Relaxed structures from a DFT study of these cases:
- Si on In's site with added H near the interface of amorphous HfO2 on amorphous In3GaZn2O8
- Si on In's site near the interface of amorphous HfO2 on amorphous In3GaZn2O8

They can include metastable forms and reference structures, such as a clean host or a free molecule. Learned potentials proposed many of the starting structures, and made any amorphous part.

A periodic cell (Ga10Hf40In29O160SiZn20, charge +1), relaxed in r2SCAN:
260
Lattice="11 0 0 0 11 0 0 0 26.6804" pbc="T T T"
O 4.346 5.754 0.341
In 1.717 9.263 0.263
O 5.048 0.029 0.522
O 3.469 8.276 0.735
Ga 0.845 4.093 0.754
O 10.515 5.408 0.925
In 9.628 1.849 0.957
Zn 5.043 1.892 1.092
O 0.393 7.807 1.137
O 7.008 5.313 1.434
Zn 6.901 7.402 1.43
O 7.405 9.664 1.48
O 8.848 7.35 1.61
In 9.606 9.404 1.787
O 0.584 2.628 1.932
O 0.694 10.242 1.901
In 1.891 0.977 1.978
O 1.945 5.062 2
In 4.859 9.523 1.965
In 3.657 6.524 2.123
Zn 7.206 0.441 2.242
In 8.883 5.261 2.347
Zn 5.911 4.131 2.438
Ga 0.729 6.465 2.408
O 9.223 0.42 2.473
O 3.569 2.186 2.454
O 6.429 2.293 2.497
O 9.152 3.206 2.802
O 5.387 7.627 2.776
O 3.125 10.435 2.942
Zn 3.027 3.829 3.335
O 2.106 7.359 3.303
O 4.611 5.036 3.479
O 5.78 10.734 3.541
O 10.509 5.918 3.673
In 1.522 9.27 3.682
Zn 4.23 0.87 3.859
O 10.253 9.108 3.888
Zn 7.726 2.444 3.964
In 0.015 3.416 4.011
O 0.696 1.305 4.283
O 7.892 5.625 4.261
In 9.945 0.156 4.495
In 9.232 7.389 4.642
In 5.776 6.573 4.673
O 1.873 4.002 4.846
O 8.002 0.703 4.941
O 7.279 8.093 4.925
In 6.637 9.957 5.307
O 3.511 1.369 5.533
O 7.062 3.107 5.699
O 9.831 3.699 5.686
O 3.834 6.926 5.665
O 1.855 9.39 5.741
Ga 8.114 4.651 5.868
In 1.545 1.096 6.237
In 2.628 5.294 6.296
O 4.753 9.742 6.346
O 6.304 5.496 6.392
O 10.628 0.04 6.515
O 9.96 7.874 6.527
Ga 3.354 8.505 6.471
Ga 4.286 0.446 6.943
In 7.652 1.438 6.946
Zn 5.508 3.618 6.92
Zn 0.308 9.182 6.949
O 7.464 10.37 7.202
O 5.592 1.614 7.468
O 8.791 5.294 7.503
O 3.865 4.317 7.622
In 10.608 3.958 7.708
O 1.111 5.472 7.672
O 2.762 0.284 7.949
O 0.868 2.212 7.935
Ga 9.193 7.036 7.926
O 9.081 2.327 8.106
Zn 6.478 6.045 8.191
O 2.823 8.068 8.187
In 10.331 0.585 8.573
O 7.594 7.568 8.76
O 0.502 9.758 8.83
O 6.334 4.16 8.937
Zn 1.494 6.828 9.034
In 7.067 9.707 9.093
O 10.429 7.007 9.283
Zn 2.164 1.834 9.357
Zn 5.472 1.296 9.482
In 2.644 9.698 9.5
O 5.019 10.371 9.617
In 4.335 4.401 9.658
O 7.333 1.196 9.769
In 8.05 3.337 9.79
O 10.073 4.208 9.821
O 9.077 10.043 9.752
O 3.996 2.381 9.901
O 5.356 6.629 9.904
Ga 10.513 8.822 10.267
O 10.508 1.185 10.541
O 3.032 5.99 10.574
O 1.266 8.08 10.706
O 2.394 0.294 10.83
Ga 9.873 5.879 10.772
Si 4.225 7.062 11.004
In 7.215 7.133 10.992
O 1.711 2.997 11.128
O 8.046 5.275 11.184
O 3.824 8.612 11.199
O 6.756 9.107 11.196
In 8.605 0.56 11.313
O 9.27 7.655 11.36
Ga 5.177 10.034 11.53
In 10.668 3.017 11.636
O 8.543 2.696 11.796
Zn 0.798 0.325 11.911
In 3.558 1.844 11.952
O 4.085 3.985 12.071
O 10.774 9.688 12.136
O 5.43 0.833 12.219
In 2.082 4.772 12.177
O 10.94 5.242 12.162
O 5.051 6.709 12.435
In 1.247 8.228 12.794
Zn 8.115 4.226 12.928
In 9.092 8.781 13.146
O 8.073 10.687 13.101
O 10.782 1.464 13.163
Ga 4.962 5.025 13.267
O 2.164 6.417 13.495
O 5.082 9.769 13.52
O 2.57 0.951 13.578
O 6.438 4.153 13.794
O 1.185 3.82 13.943
O 7.606 7.534 13.883
O 10.604 7.513 13.967
Zn 5.787 8.013 13.962
Hf 6.286 0.375 14.212
O 9.272 4.603 14.411
Hf 0.077 5.6 14.417
Zn 3.329 10.325 14.377
O 2.226 8.727 14.632
Zn 9.686 0.684 14.686
Hf 1.123 1.953 14.734
O 4.292 5.272 14.969
O 5.214 1.935 15.067
O 7.97 0.44 15.44
Hf 3.07 6.945 15.396
O 0.397 10.892 15.372
Zn 8.28 6.699 15.494
O 4.859 7.922 15.643
O 10.374 2.373 15.699
Hf 5.829 3.897 15.779
O 1.51 5.773 15.98
O 5.655 10.657 16.038
O 2.439 2.385 16.222
O 10.011 5.971 16.265
O 3.008 10.745 16.293
O 7.489 2.834 16.392
Hf 9.269 3.892 16.43
O 6.944 5.466 16.362
Hf 1.292 9.727 16.699
Hf 4.282 1.212 16.813
O 7.637 7.961 16.975
Hf 5.782 8.913 17.172
O 4.643 3.41 17.321
O 2.445 7.841 17.274
Hf 7.796 0.973 17.361
O 10.761 8.295 17.392
O 0.098 4.094 17.62
Hf 0.61 6.428 17.712
O 9.467 10.706 17.675
Hf 1.987 3.331 17.913
O 8.612 4.66 18.216
O 5.91 1.264 18.253
O 9.218 2.089 18.299
Hf 7.067 6.018 18.335
Hf 9 8.824 18.325
O 5.279 7.376 18.4
O 4.467 9.889 18.499
O 7.184 10.036 18.466
O 1.251 10.669 18.485
O 3.34 1.884 18.656
O 2.164 5.168 18.761
O 0.88 2.136 19.141
Hf 10.46 0.566 19.261
O 5.966 4.806 19.32
Hf 5.216 2.993 19.425
Hf 3.588 8.148 19.377
Hf 10.028 3.686 19.461
O 10.655 5.872 19.527
O 8.317 7.205 19.474
O 1.469 7.712 19.735
O 9.986 9.485 19.999
Hf 5.872 10.689 20.012
Hf 2.48 0.678 20.083
O 6.816 2.42 20.467
O 4.503 1.035 20.703
O 9.805 1.95 20.739
O 8.685 4.521 20.743
Hf 1.512 5.778 20.669
O 3.613 6.583 20.668
O 2.699 9.708 20.726
O 5.06 9.031 20.891
O 0.622 0.184 21.02
O 4.293 3.689 21.137
O 0.468 3.997 21.059
Hf 9.272 6.367 21.151
Hf 0.684 9.075 21.193
O 7.317 10.644 21.348
O 2.291 1.929 21.71
O 0.087 6.989 21.891
Hf 7.463 3.462 21.974
Hf 0.309 2.147 22.096
O 8.001 7.632 22.086
Hf 4.396 5.493 22.223
O 6.41 5.197 22.388
Hf 4.138 2.148 22.648
O 2.253 5.64 22.556
Hf 3.893 9.134 22.589
Hf 8.193 9.544 22.66
O 1.951 8.568 22.822
O 10.207 9.409 22.798
O 4.193 0.031 23.107
O 8.866 5.406 23.096
O 6.177 2.35 23.245
O 8.874 2.633 23.279
O 4.798 7.373 23.274
O 4.03 4.052 23.628
O 0.6 0.678 23.732
O 0.425 3.255 23.824
Hf 7.253 6.598 23.806
Hf 1.344 6.875 23.841
O 7.268 8.661 24.267
O 8.604 10.938 24.252
Hf 9.716 4.216 24.542
O 3.203 1.833 24.551
Hf 7.513 1.719 24.689
Hf 10.497 10.258 24.692
O 6.124 0.197 24.93
O 10.925 5.915 24.92
O 3.73 9.204 24.861
O 5.748 5.798 25
O 2.798 6.312 25.067
O 0.576 8.512 25.245
Hf 4.119 0.125 25.261
Hf 1.169 1.902 25.277
O 8.047 3.518 25.507
O 8.39 6.281 25.51
Hf 3.865 4.326 25.602
Hf 4.481 7.391 25.6
Hf 7.277 9.898 26.077
O 10.834 0.578 26.204
O 10.603 3.141 26.212
O 9.281 9.158 26.224
O 2.179 3.51 26.294
Zn 6.767 4.708 26.307
O 5.296 3.154 26.356
Hf 10.024 7.118 26.364
O 2.379 0.326 26.515
O 6.037 8.299 26.563
O 7.925 0.97 26.65

A periodic cell (Ga10Hf40In29O160SiZn20, charge +1), relaxed in r2SCAN:
260
Lattice="11 0 0 0 11 0 0 0 26.6804" pbc="T T T"
O 4.35 5.76 0.337
In 1.718 9.267 0.25
O 5.048 0.04 0.521
Ga 0.845 4.098 0.741
O 3.465 8.283 0.734
In 9.633 1.851 0.941
O 10.513 5.409 0.909
Zn 5.027 1.903 1.082
O 0.396 7.809 1.133
O 7.004 5.323 1.416
Zn 6.903 7.406 1.418
O 7.404 9.66 1.474
O 8.851 7.356 1.615
In 9.608 9.41 1.772
O 0.588 2.636 1.922
O 0.698 10.242 1.892
In 1.886 0.978 1.976
O 1.943 5.077 1.976
In 4.857 9.532 1.952
In 3.648 6.539 2.108
Zn 7.204 0.458 2.181
In 8.882 5.26 2.318
Zn 5.9 4.15 2.422
Ga 0.725 6.47 2.403
O 9.227 0.424 2.454
O 3.566 2.183 2.45
O 6.422 2.31 2.466
O 9.151 3.208 2.774
O 5.383 7.64 2.763
O 3.128 10.439 2.943
Zn 3.018 3.837 3.293
O 2.099 7.357 3.311
O 4.594 5.05 3.459
O 5.78 10.753 3.521
O 10.505 5.913 3.659
In 1.522 9.273 3.671
Zn 4.227 0.878 3.857
Zn 7.721 2.433 3.918
O 10.254 9.114 3.874
In 0.008 3.415 3.987
O 7.885 5.641 4.216
O 0.71 1.3 4.262
In 9.954 0.161 4.475
In 5.748 6.6 4.648
In 9.22 7.395 4.6
O 1.864 3.985 4.8
O 8.012 0.716 4.899
O 7.269 8.096 4.927
In 6.641 9.973 5.266
O 3.543 1.348 5.558
O 9.791 3.693 5.65
O 7.027 3.092 5.652
O 3.82 6.97 5.655
O 1.859 9.464 5.73
Ga 8.084 4.639 5.796
In 1.573 1.065 6.211
In 2.605 5.314 6.226
O 6.271 5.456 6.304
O 4.796 9.73 6.407
O 10.638 0.067 6.501
O 9.943 7.917 6.487
Ga 3.34 8.539 6.477
In 7.667 1.467 6.895
Zn 5.446 3.578 6.857
Zn 0.306 9.2 6.945
Ga 4.29 0.43 6.986
O 7.569 10.387 7.121
O 0.971 5.556 7.447
O 5.617 1.586 7.483
O 3.827 4.298 7.53
O 8.721 5.312 7.466
In 10.617 3.961 7.649
O 0.908 2.218 7.914
Ga 9.237 7.028 7.867
O 2.765 0.241 7.991
O 9.093 2.356 8.057
Zn 6.628 5.911 8.087
O 2.692 8.111 8.146
In 10.39 0.696 8.539
O 7.539 7.575 8.659
O 0.321 9.782 8.848
O 6.309 4.176 8.923
Zn 1.522 6.679 9.008
In 7.063 9.768 8.964
O 10.386 6.988 9.284
Zn 2.213 1.845 9.364
Zn 5.51 1.395 9.519
In 4.254 4.536 9.608
In 2.456 9.626 9.556
O 7.381 1.253 9.738
O 5.233 10.397 9.726
In 8.06 3.348 9.782
O 10.124 4.157 9.776
O 4.018 2.452 9.905
O 8.859 9.88 9.978
O 2.628 5.662 10.212
O 5.266 6.521 10.215
Ga 10.447 8.808 10.321
O 10.468 1.128 10.544
Ga 9.941 5.806 10.743
In 7.402 7.071 10.741
O 1.21 8.113 10.704
O 2.414 0.28 10.82
O 8.105 5.207 11.123
O 1.684 2.892 11.176
In 8.583 0.576 11.34
O 3.695 8.772 11.328
Si 4.776 7.564 11.359
O 9.291 7.592 11.425
O 6.161 8.542 11.474
Ga 5.092 10.197 11.62
In 10.663 2.975 11.678
O 8.543 2.693 11.82
Zn 0.825 0.319 11.932
In 3.534 1.948 11.965
In 2.049 4.838 12.018
O 4.037 4.058 12.099
O 5.413 0.939 12.238
O 10.904 5.181 12.175
O 10.751 9.696 12.175
O 4.797 6.842 12.824
In 1.279 8.227 12.794
Zn 8.101 4.232 12.946
O 7.827 10.529 12.935
O 10.78 1.425 13.193
In 9.108 8.777 13.205
Ga 4.875 5.057 13.331
O 2.087 6.376 13.508
O 2.574 0.962 13.561
O 5.071 9.864 13.614
O 6.409 4.222 13.784
O 1.213 3.82 13.909
O 10.631 7.503 13.976
O 7.651 7.594 14.022
Zn 5.857 8.107 14.079
Hf 6.317 0.406 14.229
O 9.283 4.581 14.417
Hf 0.111 5.588 14.413
Zn 3.297 10.358 14.4
O 2.253 8.724 14.628
Hf 1.185 2.005 14.719
Zn 9.814 0.683 14.799
O 5.203 1.946 15.073
O 4.273 5.239 15.072
O 8.062 0.404 15.346
Hf 3.084 6.935 15.386
O 0.494 10.89 15.403
Zn 8.325 6.691 15.554
O 10.447 2.384 15.729
O 4.847 7.968 15.709
Hf 5.844 3.898 15.78
O 1.53 5.764 15.993
O 5.814 10.735 16.139
O 2.48 2.39 16.232
O 7.513 2.787 16.339
O 10.034 5.952 16.278
O 3.089 10.725 16.328
Hf 9.279 3.874 16.429
O 6.967 5.448 16.385
Hf 1.35 9.707 16.726
Hf 4.325 1.224 16.846
O 7.636 7.946 17.025
Hf 5.794 8.92 17.217
Hf 7.79 0.918 17.309
O 2.462 7.826 17.282
O 4.708 3.397 17.351
O 10.783 8.288 17.4
O 0.101 4.087 17.64
O 9.478 10.684 17.642
Hf 0.625 6.42 17.716
Hf 1.983 3.322 17.92
O 8.61 4.633 18.218
O 5.943 1.268 18.297
O 9.198 2.055 18.29
Hf 9.018 8.81 18.334
Hf 7.074 6.012 18.356
O 5.299 7.38 18.444
O 4.485 9.897 18.533
O 7.216 10.033 18.511
O 1.271 10.654 18.501
O 3.35 1.894 18.672
O 2.177 5.153 18.773
O 0.879 2.117 19.137
Hf 10.457 0.554 19.251
Hf 5.232 2.999 19.444
O 5.978 4.816 19.367
Hf 3.603 8.148 19.399
Hf 10.018 3.666 19.458
O 10.663 5.864 19.533
O 8.338 7.189 19.488
O 1.478 7.707 19.746
O 9.991 9.491 20.002
Hf 5.895 10.709 20.035
Hf 2.487 0.676 20.088
O 6.816 2.421 20.506
O 4.507 1.041 20.72
O 9.806 1.933 20.731
O 8.691 4.51 20.747
Hf 1.515 5.766 20.671
O 3.616 6.584 20.681
O 2.709 9.707 20.739
O 5.077 9.041 20.915
O 0.627 0.18 21.018
O 4.285 3.693 21.148
O 0.466 3.984 21.058
Hf 9.284 6.353 21.155
Hf 0.694 9.073 21.195
O 7.327 10.664 21.382
O 2.291 1.926 21.715
O 0.092 6.983 21.899
Hf 7.469 3.473 21.995
Hf 0.309 2.137 22.09
O 8.015 7.624 22.092
Hf 4.398 5.492 22.227
O 6.41 5.204 22.395
Hf 4.14 2.151 22.65
O 2.254 5.631 22.559
Hf 3.897 9.139 22.595
Hf 8.2 9.537 22.665
O 1.953 8.567 22.827
O 10.214 9.407 22.799
O 4.198 0.035 23.114
O 8.86 5.388 23.1
O 6.179 2.359 23.265
O 8.882 2.621 23.284
O 4.792 7.377 23.288
O 4.03 4.053 23.633
O 0.606 0.672 23.73
O 0.431 3.249 23.82
Hf 7.256 6.596 23.808
Hf 1.345 6.872 23.834
O 7.268 8.657 24.268
O 8.607 10.93 24.261
Hf 9.726 4.206 24.54
O 3.204 1.834 24.552
Hf 7.515 1.714 24.69
Hf 10.502 10.256 24.688
O 6.128 0.191 24.93
O 10.925 5.913 24.912
O 3.723 9.21 24.868
O 5.75 5.798 24.999
O 2.795 6.311 25.07
O 0.575 8.508 25.243
Hf 4.122 0.129 25.26
Hf 1.176 1.899 25.271
O 8.058 3.511 25.513
O 8.391 6.289 25.511
Hf 3.863 4.332 25.601
Hf 4.481 7.392 25.59
Hf 7.28 9.89 26.067
O 10.836 0.577 26.201
O 10.611 3.14 26.205
O 9.285 9.156 26.221
O 5.296 3.16 26.35
O 2.183 3.507 26.293
Zn 6.767 4.7 26.296
Hf 10.03 7.119 26.354
O 2.38 0.329 26.514
O 6.031 8.305 26.559
O 7.919 0.966 26.658

A periodic cell (Ga10Hf40In29O160SiZn20, charge +1), relaxed in r2SCAN:
260
Lattice="11 0 0 0 11 0 0 0 26.6804" pbc="T T T"
O 4.342 5.76 0.329
In 1.716 9.266 0.266
O 5.055 0.034 0.519
O 3.47 8.278 0.721
Ga 0.836 4.097 0.753
O 10.504 5.406 0.917
In 9.624 1.849 0.958
Zn 5.036 1.897 1.097
O 0.395 7.802 1.132
O 7.005 5.31 1.42
Zn 6.894 7.395 1.421
O 7.404 9.669 1.473
O 8.842 7.35 1.587
In 9.594 9.402 1.787
O 0.573 2.63 1.924
O 0.678 10.243 1.891
In 1.876 0.978 1.977
O 1.936 5.069 1.992
In 4.852 9.523 1.956
In 3.647 6.525 2.112
Zn 7.196 0.44 2.245
In 8.877 5.264 2.343
O 3.556 2.184 2.445
Zn 5.912 4.133 2.436
Ga 0.722 6.468 2.413
O 9.211 0.421 2.474
O 6.424 2.293 2.494
O 9.139 3.206 2.796
O 5.379 7.625 2.759
O 3.112 10.431 2.923
Zn 3.016 3.827 3.326
O 2.1 7.367 3.294
O 4.598 5.035 3.459
O 5.765 10.732 3.532
O 10.494 5.929 3.67
In 1.503 9.275 3.672
Zn 4.213 0.864 3.85
O 10.234 9.1 3.881
Zn 7.718 2.433 3.968
In 10.995 3.405 4.009
O 7.874 5.623 4.245
O 0.676 1.298 4.273
In 9.924 0.146 4.496
In 5.75 6.575 4.66
In 9.213 7.385 4.653
O 1.849 4.005 4.822
O 7.981 0.691 4.948
O 7.257 8.089 4.913
In 6.615 9.951 5.302
O 3.479 1.369 5.513
O 3.805 6.928 5.637
O 7.038 3.09 5.695
O 9.8 3.696 5.676
O 1.825 9.405 5.724
Ga 8.079 4.642 5.851
In 1.517 1.09 6.234
In 2.595 5.299 6.277
O 4.72 9.741 6.317
O 6.269 5.48 6.359
Ga 3.322 8.505 6.445
O 10.603 0.038 6.503
O 9.903 7.901 6.543
Ga 4.252 0.439 6.918
Zn 5.462 3.6 6.89
In 7.612 1.422 6.96
Zn 0.295 9.173 6.955
O 7.41 10.354 7.21
O 5.552 1.605 7.457
O 8.75 5.304 7.484
O 3.828 4.306 7.585
O 1.058 5.481 7.628
In 10.573 3.96 7.697
O 2.741 0.292 7.943
O 0.839 2.213 7.934
Ga 9.138 7.044 7.935
O 9.05 2.327 8.1
O 2.764 8.081 8.143
Zn 6.494 5.995 8.166
In 10.303 0.584 8.557
O 7.499 7.529 8.77
O 0.47 9.781 8.818
O 6.311 4.163 8.895
Zn 1.507 6.779 9.036
In 7.003 9.664 9.094
Zn 2.172 1.843 9.336
O 10.381 7.001 9.282
Zn 5.401 1.282 9.467
In 2.638 9.674 9.5
In 4.313 4.497 9.624
O 4.956 10.35 9.632
O 7.272 1.204 9.736
O 9.028 10.021 9.72
In 7.999 3.332 9.78
O 10.024 4.215 9.812
O 3.985 2.448 9.899
O 5.162 6.536 10.136
Ga 10.475 8.812 10.228
O 10.437 1.153 10.534
O 2.875 5.93 10.464
O 1.248 8.105 10.624
O 2.396 0.293 10.82
Ga 9.794 5.89 10.775
In 7.049 7.085 11.031
O 1.662 2.947 11.126
O 7.997 5.252 11.192
O 6.734 9.119 11.199
In 8.517 0.524 11.272
O 9.177 7.647 11.339
O 3.772 8.601 11.328
Si 3.986 6.967 11.354
Ga 5.138 9.999 11.549
In 10.608 2.995 11.573
O 8.493 2.665 11.787
Zn 0.777 0.336 11.857
In 3.57 1.866 11.935
O 4.053 4.01 12.117
In 2.034 4.756 12.097
O 10.801 9.67 12.114
O 5.423 0.816 12.224
O 10.899 5.227 12.155
O 5.294 6.721 12.542
In 1.355 8.237 12.69
Zn 8.008 4.178 12.909
O 2.849 6.626 12.865
O 10.823 1.493 13.143
In 9.152 8.769 13.116
O 8.1 10.69 13.105
Ga 4.915 5.048 13.331
O 2.599 0.985 13.582
O 5.115 9.787 13.579
O 6.373 4.115 13.848
O 10.745 7.441 13.828
O 1.236 3.919 13.944
O 7.703 7.631 14.005
Zn 5.864 8.041 13.992
Hf 6.312 0.388 14.213
Zn 3.329 10.346 14.342
O 9.161 4.564 14.412
Hf 10.936 5.539 14.371
Zn 9.725 0.699 14.642
O 2.265 8.694 14.56
Hf 1.153 2.007 14.695
O 4.258 5.297 15.043
O 5.205 1.918 15.112
O 8.017 0.499 15.421
Hf 3.154 7.047 15.424
O 0.443 10.923 15.373
O 10.404 2.415 15.649
Zn 8.246 6.696 15.562
O 4.939 7.958 15.686
Hf 5.791 3.897 15.823
O 1.472 5.945 15.759
O 5.76 10.685 16.096
O 2.442 2.332 16.227
O 9.98 5.948 16.237
O 3.065 10.675 16.278
O 7.457 2.844 16.435
Hf 9.248 3.86 16.44
O 6.903 5.476 16.401
Hf 1.301 9.754 16.71
Hf 4.302 1.161 16.842
O 7.667 7.96 17.034
Hf 5.837 8.94 17.221
Hf 7.806 0.96 17.348
O 2.502 7.838 17.26
O 4.572 3.418 17.358
O 10.799 8.28 17.377
O 0.164 4.126 17.56
Hf 0.636 6.388 17.622
O 9.498 10.707 17.667
Hf 2.062 3.32 17.904
O 9.26 2.115 18.239
O 8.649 4.684 18.211
O 5.931 1.274 18.276
Hf 9.051 8.825 18.343
Hf 7.084 6.03 18.364
O 5.318 7.401 18.442
O 4.501 9.926 18.515
O 7.232 10.053 18.508
O 1.276 10.689 18.482
O 3.358 1.846 18.668
O 2.188 5.207 18.689
O 0.905 2.167 19.125
Hf 10.487 0.593 19.246
O 5.99 4.796 19.324
Hf 5.23 2.99 19.443
Hf 10.08 3.713 19.432
Hf 3.631 8.179 19.409
O 10.696 5.898 19.487
O 8.351 7.215 19.496
O 1.523 7.756 19.756
O 10.021 9.506 20.002
Hf 5.906 10.726 20.039
Hf 2.499 0.696 20.119
O 6.837 2.417 20.477
Hf 1.546 5.81 20.629
O 3.649 6.577 20.646
O 4.523 1.059 20.73
O 9.826 1.98 20.705
O 8.72 4.522 20.719
O 2.725 9.742 20.753
O 5.081 9.057 20.906
O 0.63 0.21 21.016
O 0.494 4.025 21.037
O 4.295 3.7 21.134
Hf 9.306 6.365 21.147
Hf 0.709 9.094 21.203
O 7.34 10.663 21.379
O 2.298 1.953 21.728
O 0.115 7.002 21.872
Hf 7.501 3.474 21.969
Hf 0.311 2.174 22.095
O 8.035 7.625 22.09
Hf 4.41 5.506 22.223
O 6.426 5.2 22.377
O 2.269 5.659 22.528
Hf 3.91 9.155 22.611
Hf 4.155 2.169 22.662
Hf 8.215 9.536 22.667
O 1.971 8.58 22.831
O 10.23 9.41 22.801
O 4.196 0.056 23.118
O 8.878 5.389 23.076
O 6.199 2.366 23.238
O 8.91 2.627 23.265
O 4.811 7.381 23.268
O 4.041 4.067 23.626
O 0.602 0.695 23.727
O 0.442 3.277 23.821
Hf 7.268 6.593 23.8
Hf 1.355 6.877 23.827
O 8.62 10.931 24.25
O 7.279 8.656 24.264
Hf 9.725 4.227 24.546
O 3.217 1.858 24.567
Hf 7.532 1.714 24.674
Hf 10.513 10.264 24.695
O 6.135 0.203 24.924
O 10.939 5.923 24.913
O 3.757 9.216 24.856
O 5.76 5.804 24.995
O 2.809 6.314 25.047
O 0.587 8.517 25.242
Hf 4.128 0.14 25.269
Hf 1.173 1.912 25.274
O 8.044 3.519 25.481
O 8.412 6.264 25.489
Hf 3.859 4.327 25.601
Hf 4.492 7.392 25.593
Hf 7.284 9.902 26.073
O 10.842 0.584 26.202
O 10.599 3.141 26.204
O 9.288 9.161 26.217
O 2.171 3.521 26.295
Zn 6.761 4.693 26.299
O 5.289 3.163 26.364
Hf 10.031 7.123 26.359
O 2.381 0.327 26.509
O 7.934 0.974 26.637
O 6.043 8.302 26.555
